Relaxed structures from a DFT study of Sn on Rh's site at the 1/2⟨110⟩ 60° dislocation in Rh (Fm-3m)

They can include metastable forms and reference structures, such as a clean host or a free molecule. Learned potentials proposed many of the starting structures, and made any amorphous part.

The defect in the dipole's cell (Rh629Sn), relaxed in PBEsol with the first 426 atoms held:
630
Lattice="40.6923 0 -0.6684 1.2043 26.2167 0.6924 0 0 8.0214" pbc="T T T"
Rh 39.639 9.877 -0.299
Rh 22.783 5.244 -0.15
Rh 38.204 7.618 -0.202
Rh 35.098 9.699 -0.171
Rh 36.579 11.949 -0.233
Rh 33.828 0.95 -0.06
Rh 30.61 3.037 -0.112
Rh 35.337 3.162 -0.056
Rh 27.461 5.187 -0.125
Rh 32.133 5.243 -0.098
Rh 36.815 5.379 -0.078
Rh 24.398 7.395 -0.107
Rh 29.011 7.377 -0.102
Rh 19.806 7.525 -0.113
Rh 33.62 7.463 -0.122
Rh 25.966 9.565 -0.075
Rh 30.534 9.587 -0.102
Rh 21.406 9.667 -0.066
Rh 32.038 11.811 -0.119
Rh 38.6 1.124 0.007
Rh 40.088 3.338 0.003
Rh 2.021 7.829 0.24
Rh 0.868 5.543 0.703
Rh 36.815 22.917 0.705
Rh 38.303 25.131 0.701
Rh 2.701 1.299 0.774
Rh 40.088 20.876 0.786
Rh 41.566 23.092 0.764
Rh 7.524 1.367 0.937
Rh 4.237 3.482 0.891
Rh 40.325 14.306 0.942
Rh 38.699 18.637 0.91
Rh 12.33 1.321 1.006
Rh 9.119 3.534 1.036
Rh 40.47 7.722 1.049
Rh 38.845 12.043 1.031
Rh 37.264 16.377 1.008
Rh 13.991 3.427 1.091
Rh 5.761 5.64 1.101
Rh 37.373 9.78 1.11
Rh 35.793 14.118 1.095
Rh 25.124 5.201 1.198
Rh 29.797 5.202 1.227
Rh 20.435 5.313 1.179
Rh 34.471 5.305 1.249
Rh 15.682 5.508 1.171
Rh 10.679 5.668 1.161
Rh 22.096 7.448 1.227
Rh 26.704 7.371 1.234
Rh 31.317 7.41 1.23
Rh 35.918 7.533 1.186
Rh 17.535 7.624 1.223
Rh 13.092 7.872 1.235
Rh 32.817 9.634 1.207
Rh 34.31 11.87 1.167
Rh 36.211 1.033 1.312
Rh 32.972 3.09 1.255
Rh 37.709 3.246 1.306
Rh 39.172 5.462 1.281
Rh 8.712 7.89 1.279
Rh 23.683 9.601 1.267
Rh 28.251 9.561 1.252
Rh 19.139 9.757 1.275
Rh 14.644 9.988 1.295
Rh 10.167 10.113 1.344
Rh 16.198 12.118 1.341
Rh 4.257 7.856 1.431
Rh 5.706 10.07 1.444
Rh 7.198 12.293 1.428
Rh 11.697 12.292 1.371
Rh 13.247 14.443 1.402
Rh 8.709 14.504 1.432
Rh 14.805 16.59 1.442
Rh 2.382 25.305 1.436
Rh 2.685 12.212 1.54
Rh 4.172 14.444 1.496
Rh 1.112 16.556 1.548
Rh 5.676 16.668 1.478
Rh 10.244 16.691 1.451
Rh 2.59 18.792 1.498
Rh 7.199 18.879 1.478
Rh 11.812 18.861 1.483
Rh 4.077 21.012 1.474
Rh 13.427 21.012 1.526
Rh 8.749 21.069 1.501
Rh 5.6 23.218 1.488
Rh 7.151 25.407 1.544
Rh 1.209 9.975 1.613
Rh 15.054 23.141 1.586
Rh 10.326 23.24 1.551
Rh 11.919 25.398 1.622
Rh 35.906 25.035 1.999
Rh 0.304 1.219 2.051
Rh 1.797 3.434 2.077
Rh 37.731 20.793 2.1
Rh 39.194 23.009 2.075
Rh 40.692 25.222 2.07
Rh 5.11 1.342 2.204
Rh 40.986 18.722 2.196
Rh 9.931 1.367 2.315
Rh 6.673 3.512 2.323
Rh 3.327 5.594 2.303
Rh 41.111 12.137 2.288
Rh 39.531 16.474 2.272
Rh 36.434 18.532 2.334
Rh 14.732 1.227 2.363
Rh 16.392 3.313 2.441
Rh 11.568 3.517 2.406
Rh 39.639 9.877 2.374
Rh 36.579 11.949 2.441
Rh 38.059 14.212 2.351
Rh 22.783 5.244 2.524
Rh 27.461 5.187 2.549
Rh 18.073 5.403 2.511
Rh 13.223 5.612 2.504
Rh 8.193 5.663 2.482
Rh 38.204 7.618 2.472
Rh 35.098 9.699 2.502
Rh 33.828 0.95 2.613
Rh 30.61 3.037 2.562
Rh 35.337 3.162 2.617
Rh 32.133 5.243 2.576
Rh 36.815 5.379 2.596
Rh 24.398 7.395 2.567
Rh 29.011 7.377 2.572
Rh 19.806 7.525 2.561
Rh 33.62 7.463 2.552
Rh 15.296 7.746 2.563
Rh 10.905 7.923 2.589
Rh 25.966 9.565 2.599
Rh 30.534 9.587 2.572
Rh 21.406 9.667 2.608
Rh 16.886 9.868 2.619
Rh 32.038 11.811 2.554
Rh 38.6 1.124 2.681
Rh 40.088 3.338 2.677
Rh 6.492 7.859 2.666
Rh 7.936 10.096 2.723
Rh 12.404 10.082 2.652
Rh 18.446 12.002 2.666
Rh 13.949 12.223 2.691
Rh 9.446 12.31 2.731
Rh 15.511 14.36 2.73
Rh 4.946 12.263 2.812
Rh 6.442 14.485 2.795
Rh 10.978 14.492 2.751
Rh 3.393 16.621 2.843
Rh 7.96 16.694 2.798
Rh 12.528 16.655 2.783
Rh 4.893 18.845 2.82
Rh 14.114 18.809 2.823
Rh 9.506 18.885 2.816
Rh 1.739 20.95 2.801
Rh 6.413 21.054 2.822
Rh 3.238 23.165 2.794
Rh 4.764 25.371 2.82
Rh 2.021 7.829 2.913
Rh 3.464 10.04 2.855
Rh 1.901 14.385 2.884
Rh 11.086 21.055 2.852
Rh 7.963 23.243 2.859
Rh 12.687 23.206 2.908
Rh 9.538 25.418 2.928
Rh 14.3 25.339 2.979
Rh 2.701 1.299 3.447
Rh 0.868 5.543 3.376
Rh 36.815 22.917 3.379
Rh 41.566 23.092 3.438
Rh 38.303 25.131 3.375
Rh 40.088 20.876 3.459
Rh 7.524 1.367 3.611
Rh 4.237 3.482 3.565
Rh 40.325 14.306 3.616
Rh 38.699 18.637 3.584
Rh 12.33 1.321 3.679
Rh 9.119 3.534 3.71
Rh 40.47 7.722 3.722
Rh 38.845 12.043 3.705
Rh 37.264 16.377 3.682
Rh 13.991 3.427 3.765
Rh 15.682 5.508 3.845
Rh 5.761 5.64 3.775
Rh 10.679 5.668 3.835
Rh 37.373 9.78 3.784
Rh 34.31 11.87 3.84
Rh 35.793 14.118 3.769
Rh 32.972 3.09 3.929
Rh 25.124 5.201 3.871
Rh 29.797 5.202 3.901
Rh 20.435 5.313 3.852
Rh 34.471 5.305 3.923
Rh 22.096 7.448 3.901
Rh 26.704 7.371 3.908
Rh 31.317 7.41 3.904
Rh 35.918 7.533 3.86
Rh 17.535 7.624 3.897
Rh 13.092 7.872 3.909
Rh 23.683 9.601 3.941
Rh 28.251 9.561 3.926
Rh 32.817 9.634 3.881
Rh 19.139 9.757 3.949
Rh 36.211 1.033 3.985
Rh 37.709 3.246 3.98
Rh 39.172 5.462 3.955
Rh 8.712 7.89 3.953
Rh 14.644 9.988 3.969
Rh 10.167 10.113 4.018
Rh 16.198 12.118 4.015
Rh 11.697 12.292 4.044
Rh 4.257 7.856 4.105
Rh 5.706 10.07 4.117
Rh 7.198 12.293 4.102
Rh 13.247 14.443 4.076
Rh 8.709 14.504 4.106
Rh 14.805 16.59 4.116
Rh 10.244 16.691 4.125
Rh 4.077 21.012 4.148
Rh 2.382 25.305 4.11
Rh 2.685 12.212 4.213
Rh 4.172 14.444 4.17
Rh 1.112 16.556 4.222
Rh 5.676 16.668 4.152
Rh 2.59 18.792 4.172
Rh 7.199 18.879 4.152
Rh 11.812 18.861 4.156
Rh 13.427 21.012 4.2
Rh 8.749 21.069 4.175
Rh 5.6 23.218 4.161
Rh 10.326 23.24 4.225
Rh 7.151 25.407 4.217
Rh 1.209 9.975 4.286
Rh 15.054 23.141 4.26
Rh 11.919 25.398 4.295
Rh 0.304 1.219 4.725
Rh 39.194 23.009 4.749
Rh 35.906 25.035 4.672
Rh 40.692 25.222 4.744
Rh 1.797 3.434 4.751
Rh 37.731 20.793 4.774
Rh 5.11 1.342 4.877
Rh 39.531 16.474 4.946
Rh 40.986 18.722 4.87
Rh 14.732 1.227 5.036
Rh 9.931 1.367 4.989
Rh 6.672 3.512 4.996
Rh 3.327 5.594 4.977
Rh 39.639 9.877 5.048
Rh 41.111 12.137 4.962
Rh 38.059 14.212 5.025
Rh 36.434 18.532 5.008
Rh 16.392 3.313 5.115
Rh 11.568 3.517 5.079
Rh 38.204 7.618 5.146
Rh 36.579 11.949 5.114
Rh 30.61 3.037 5.236
Rh 22.783 5.244 5.198
Rh 27.461 5.187 5.223
Rh 32.133 5.243 5.25
Rh 18.073 5.403 5.184
Rh 13.223 5.612 5.177
Rh 8.193 5.663 5.156
Rh 24.398 7.395 5.241
Rh 29.011 7.377 5.246
Rh 19.806 7.525 5.234
Rh 33.62 7.463 5.226
Rh 15.296 7.746 5.237
Rh 30.534 9.587 5.246
Rh 35.098 9.699 5.176
Rh 32.038 11.811 5.228
Rh 33.828 0.95 5.287
Rh 35.337 3.162 5.291
Rh 40.088 3.338 5.35
Rh 36.815 5.379 5.27
Rh 6.492 7.859 5.34
Rh 10.905 7.923 5.263
Rh 25.966 9.565 5.272
Rh 21.406 9.667 5.282
Rh 16.886 9.868 5.293
Rh 12.404 10.082 5.325
Rh 18.446 12.002 5.34
Rh 38.6 1.124 5.354
Rh 7.936 10.096 5.397
Rh 13.949 12.223 5.365
Rh 9.446 12.31 5.404
Rh 15.511 14.36 5.403
Rh 10.978 14.492 5.425
Rh 3.464 10.04 5.529
Rh 4.946 12.263 5.486
Rh 6.442 14.485 5.469
Rh 3.393 16.621 5.517
Rh 7.96 16.694 5.472
Rh 12.528 16.655 5.456
Rh 4.893 18.845 5.494
Rh 14.114 18.809 5.497
Rh 9.506 18.885 5.49
Rh 1.739 20.95 5.475
Rh 6.413 21.054 5.496
Rh 11.086 21.055 5.526
Rh 3.238 23.165 5.468
Rh 7.963 23.243 5.533
Rh 4.764 25.371 5.494
Rh 2.021 7.829 5.587
Rh 1.901 14.385 5.557
Rh 12.687 23.206 5.582
Rh 9.538 25.418 5.602
Rh 14.3 25.339 5.653
Rh 0.868 5.543 6.05
Rh 38.303 25.131 6.049
Rh 2.701 1.299 6.121
Rh 40.088 20.876 6.133
Rh 36.815 22.917 6.052
Rh 41.566 23.092 6.112
Rh 4.237 3.482 6.239
Rh 7.524 1.367 6.284
Rh 40.325 14.306 6.29
Rh 38.699 18.637 6.258
Rh 12.33 1.321 6.353
Rh 13.991 3.427 6.438
Rh 9.119 3.534 6.383
Rh 5.761 5.64 6.449
Rh 40.47 7.722 6.396
Rh 38.845 12.043 6.378
Rh 35.793 14.118 6.442
Rh 37.264 16.377 6.356
Rh 25.124 5.201 6.545
Rh 20.435 5.313 6.526
Rh 15.682 5.508 6.518
Rh 10.679 5.668 6.509
Rh 35.918 7.533 6.533
Rh 37.373 9.78 6.457
Rh 34.31 11.87 6.514
Rh 32.972 3.09 6.603
Rh 29.797 5.202 6.575
Rh 34.471 5.305 6.596
Rh 39.172 5.462 6.629
Rh 22.096 7.448 6.574
Rh 26.704 7.371 6.581
Rh 31.317 7.41 6.577
Rh 17.535 7.624 6.571
Rh 8.712 7.89 6.627
Rh 13.092 7.872 6.583
Rh 23.683 9.601 6.614
Rh 28.251 9.561 6.599
Rh 32.817 9.634 6.554
Rh 19.139 9.757 6.622
Rh 14.644 9.988 6.643
Rh 36.211 1.033 6.659
Rh 37.709 3.246 6.654
Rh 10.167 10.113 6.691
Rh 16.198 12.118 6.689
Rh 11.697 12.292 6.718
Rh 4.257 7.856 6.778
Rh 5.706 10.071 6.791
Rh 7.198 12.293 6.775
Rh 4.172 14.444 6.843
Rh 13.247 14.443 6.75
Rh 8.709 14.504 6.78
Rh 14.805 16.59 6.79
Rh 5.676 16.668 6.826
Rh 10.244 16.691 6.799
Rh 2.59 18.792 6.846
Rh 7.199 18.879 6.826
Rh 11.812 18.861 6.83
Rh 4.077 21.012 6.821
Rh 8.749 21.069 6.848
Rh 5.6 23.218 6.835
Rh 2.382 25.305 6.784
Rh 2.685 12.212 6.887
Rh 1.112 16.556 6.895
Rh 13.427 21.012 6.874
Rh 15.054 23.141 6.934
Rh 10.326 23.24 6.898
Rh 7.151 25.407 6.891
Rh 1.209 9.975 6.96
Rh 11.919 25.398 6.969
Rh 35.906 25.035 7.346
Rh 0.304 1.219 7.398
Rh 1.797 3.434 7.424
Rh 37.731 20.793 7.447
Rh 39.194 23.009 7.422
Rh 40.692 25.222 7.417
Rh 40.986 18.722 7.544
Rh 5.11 1.342 7.551
Rh 41.111 12.137 7.635
Rh 39.531 16.474 7.62
Rh 14.732 1.227 7.71
Rh 9.931 1.367 7.662
Rh 6.672 3.512 7.67
Rh 3.327 5.594 7.651
Rh 38.059 14.212 7.698
Rh 36.434 18.532 7.681
Rh 16.392 3.313 7.788
Rh 11.568 3.517 7.753
Rh 8.193 5.663 7.829
Rh 18.073 5.403 7.858
Rh 13.223 5.612 7.851
Rh 15.296 7.746 7.911
Rh 10.905 7.924 7.936
Rh 6.492 7.859 8.014
Rh 16.886 9.868 7.967
Rh 12.404 10.082 7.999
Rh 18.446 12.002 8.014
Rh 13.949 12.223 8.038
Rh 7.936 10.096 8.07
Rh 9.446 12.31 8.078
Rh 15.511 14.36 8.078
Rh 6.442 14.485 8.143
Rh 10.978 14.492 8.1
Rh 7.96 16.694 8.146
Rh 12.528 16.655 8.131
Rh 1.739 20.95 8.149
Rh 3.238 23.165 8.142
Rh 3.464 10.04 8.202
Rh 4.946 12.263 8.16
Rh 1.901 14.385 8.232
Rh 3.393 16.621 8.191
Rh 4.893 18.845 8.168
Rh 14.114 18.809 8.171
Rh 9.506 18.885 8.164
Rh 6.413 21.054 8.171
Rh 11.086 21.055 8.2
Rh 7.963 23.243 8.207
Rh 4.764 25.371 8.168
Rh 12.687 23.206 8.256
Rh 14.3 25.339 8.327
Rh 9.538 25.418 8.276
Rh 19.52 1.013 -0.282
Rh 29.059 0.85 -0.165
Rh 24.288 0.857 -0.242
Rh 25.885 3.015 -0.173
Rh 21.156 3.117 -0.21
Rh 33.528 14.04 -0.164
Rh 27.503 11.745 -0.057
Rh 29.017 13.955 -0.053
Rh 22.963 11.811 -0.027
Rh 24.514 13.957 0.004
Rh 26.05 16.128 0.03
Rh 23.135 18.381 0.136
Rh 27.526 18.354 0.09
Sn 25.492 20.597 0.208
Rh 30.464 20.612 0.282
Rh 22.21 22.837 0.284
Rh 27.146 22.752 0.355
Rh 23.873 24.941 0.373
Rh 28.716 24.908 0.45
Rh 31.98 22.774 0.494
Rh 33.512 24.958 0.604
Rh 35.346 20.712 0.674
Rh 17.127 1.121 1.041
Rh 26.67 0.838 1.127
Rh 21.906 0.923 1.072
Rh 23.524 3.051 1.143
Rh 18.78 3.209 1.115
Rh 34.192 18.426 1.133
Rh 31.449 0.888 1.231
Rh 28.248 3.013 1.192
Rh 31.268 13.989 1.237
Rh 32.75 16.212 1.192
Rh 25.233 11.759 1.297
Rh 29.77 11.768 1.254
Rh 20.7 11.896 1.319
Rh 26.769 13.931 1.316
Rh 28.278 16.149 1.327
Rh 22.26 14.029 1.358
Rh 17.765 14.255 1.383
Rh 23.807 16.157 1.395
Rh 19.328 16.392 1.43
Rh 29.731 18.387 1.38
Rh 25.32 18.288 1.464
Rh 20.926 18.522 1.486
Rh 16.406 18.731 1.488
Rh 18.118 20.855 1.54
Rh 22.862 20.634 1.557
Rh 28.082 20.587 1.592
Rh 19.806 22.951 1.609
Rh 29.554 22.75 1.741
Rh 24.599 22.77 1.676
Rh 26.279 24.887 1.74
Rh 21.471 25.036 1.689
Rh 16.683 25.25 1.659
Rh 32.898 20.662 1.759
Rh 31.109 24.918 1.854
Rh 34.418 22.824 1.974
Rh 24.291 0.86 2.432
Rh 19.518 1.016 2.391
Rh 35.004 16.279 2.436
Rh 29.059 0.849 2.51
Rh 25.885 3.016 2.5
Rh 21.156 3.117 2.465
Rh 33.528 14.04 2.509
Rh 27.504 11.745 2.617
Rh 22.962 11.81 2.647
Rh 29.017 13.956 2.622
Rh 30.51 16.179 2.604
Rh 31.962 18.393 2.611
Rh 24.514 13.953 2.678
Rh 20.014 14.141 2.708
Rh 26.053 16.108 2.705
Rh 21.57 16.272 2.753
Rh 17.073 16.499 2.774
Rh 23.132 18.382 2.813
Rh 27.51 18.356 2.768
Rh 18.678 18.633 2.825
Rh 25.525 20.578 2.896
Rh 20.477 20.755 2.889
Rh 15.766 20.942 2.872
Rh 17.421 23.054 2.935
Rh 30.48 20.616 2.961
Rh 27.091 22.715 3.021
Rh 22.199 22.834 2.965
Rh 19.073 25.146 3.009
Rh 23.867 24.948 3.056
Rh 28.688 24.887 3.121
Rh 31.985 22.78 3.167
Rh 35.344 20.712 3.348
Rh 33.512 24.959 3.278
Rh 21.909 0.917 3.745
Rh 17.127 1.121 3.715
Rh 26.672 0.836 3.799
Rh 23.522 3.052 3.817
Rh 18.779 3.208 3.789
Rh 34.194 18.426 3.807
Rh 31.447 0.886 3.904
Rh 28.246 3.013 3.866
Rh 29.771 11.767 3.928
Rh 31.268 13.989 3.91
Rh 32.75 16.211 3.866
Rh 25.234 11.758 3.971
Rh 20.699 11.896 3.993
Rh 26.768 13.937 3.993
Rh 22.261 14.032 4.031
Rh 28.282 16.154 3.998
Rh 17.766 14.255 4.057
Rh 23.811 16.163 4.069
Rh 19.328 16.391 4.103
Rh 25.32 18.308 4.124
Rh 29.73 18.391 4.051
Rh 20.922 18.518 4.158
Rh 16.405 18.731 4.162
Rh 22.959 20.646 4.219
Rh 28.035 20.587 4.245
Rh 18.122 20.855 4.213
Rh 24.635 22.73 4.324
Rh 19.803 22.954 4.282
Rh 16.684 25.25 4.332
Rh 32.889 20.662 4.43
Rh 29.545 22.741 4.413
Rh 26.277 24.885 4.416
Rh 21.463 25.04 4.361
Rh 31.103 24.914 4.526
Rh 34.419 22.823 4.647
Rh 24.292 0.86 5.106
Rh 19.518 1.015 5.067
Rh 21.155 3.118 5.137
Rh 35.004 16.279 5.11
Rh 29.058 0.849 5.182
Rh 25.885 3.016 5.174
Rh 33.528 14.041 5.183
Rh 27.503 11.747 5.29
Rh 22.963 11.811 5.32
Rh 29.017 13.957 5.295
Rh 30.51 16.178 5.277
Rh 31.963 18.39 5.284
Rh 24.513 13.954 5.352
Rh 20.013 14.141 5.382
Rh 26.053 16.113 5.371
Rh 21.57 16.271 5.427
Rh 17.073 16.499 5.448
Rh 27.508 18.359 5.438
Rh 23.131 18.383 5.482
Rh 18.678 18.633 5.499
Rh 25.528 20.564 5.549
Rh 20.478 20.754 5.544
Rh 15.767 20.942 5.544
Rh 30.483 20.613 5.629
Rh 22.205 22.837 5.627
Rh 17.421 23.054 5.609
Rh 27.085 22.712 5.701
Rh 23.864 24.954 5.713
Rh 19.073 25.146 5.683
Rh 31.987 22.778 5.843
Rh 28.685 24.886 5.795
Rh 35.347 20.712 6.021
Rh 33.514 24.959 5.951
Rh 21.905 0.925 6.421
Rh 17.127 1.12 6.389
Rh 26.669 0.837 6.472
Rh 28.247 3.013 6.539
Rh 23.523 3.05 6.491
Rh 18.78 3.209 6.463
Rh 32.75 16.212 6.54
Rh 34.192 18.426 6.481
Rh 31.449 0.887 6.578
Rh 25.233 11.759 6.645
Rh 29.77 11.768 6.602
Rh 31.268 13.989 6.584
Rh 20.698 11.896 6.667
Rh 26.768 13.932 6.666
Rh 22.26 14.028 6.706
Rh 17.765 14.255 6.731
Rh 23.807 16.156 6.742
Rh 28.278 16.152 6.672
Rh 29.732 18.387 6.72
Rh 19.327 16.392 6.777
Rh 25.317 18.272 6.778
Rh 20.925 18.523 6.832
Rh 16.406 18.731 6.836
Rh 22.85 20.631 6.881
Rh 28.073 20.583 6.902
Rh 18.118 20.855 6.887
Rh 24.604 22.77 6.981
Rh 19.806 22.951 6.956
Rh 21.47 25.037 7.034
Rh 16.683 25.25 7.006
Rh 32.897 20.661 7.105
Rh 29.556 22.746 7.084
Rh 26.276 24.886 7.09
Rh 31.111 24.917 7.198
Rh 34.416 22.823 7.322
Rh 35.004 16.279 7.784
Rh 30.509 16.177 7.951
Rh 31.959 18.394 7.96
Rh 20.014 14.143 8.056
Rh 21.568 16.27 8.1
Rh 17.074 16.5 8.122
Rh 18.68 18.635 8.173
Rh 20.486 20.756 8.228
Rh 15.77 20.943 8.219
Rh 17.424 23.054 8.283
Rh 19.074 25.145 8.357
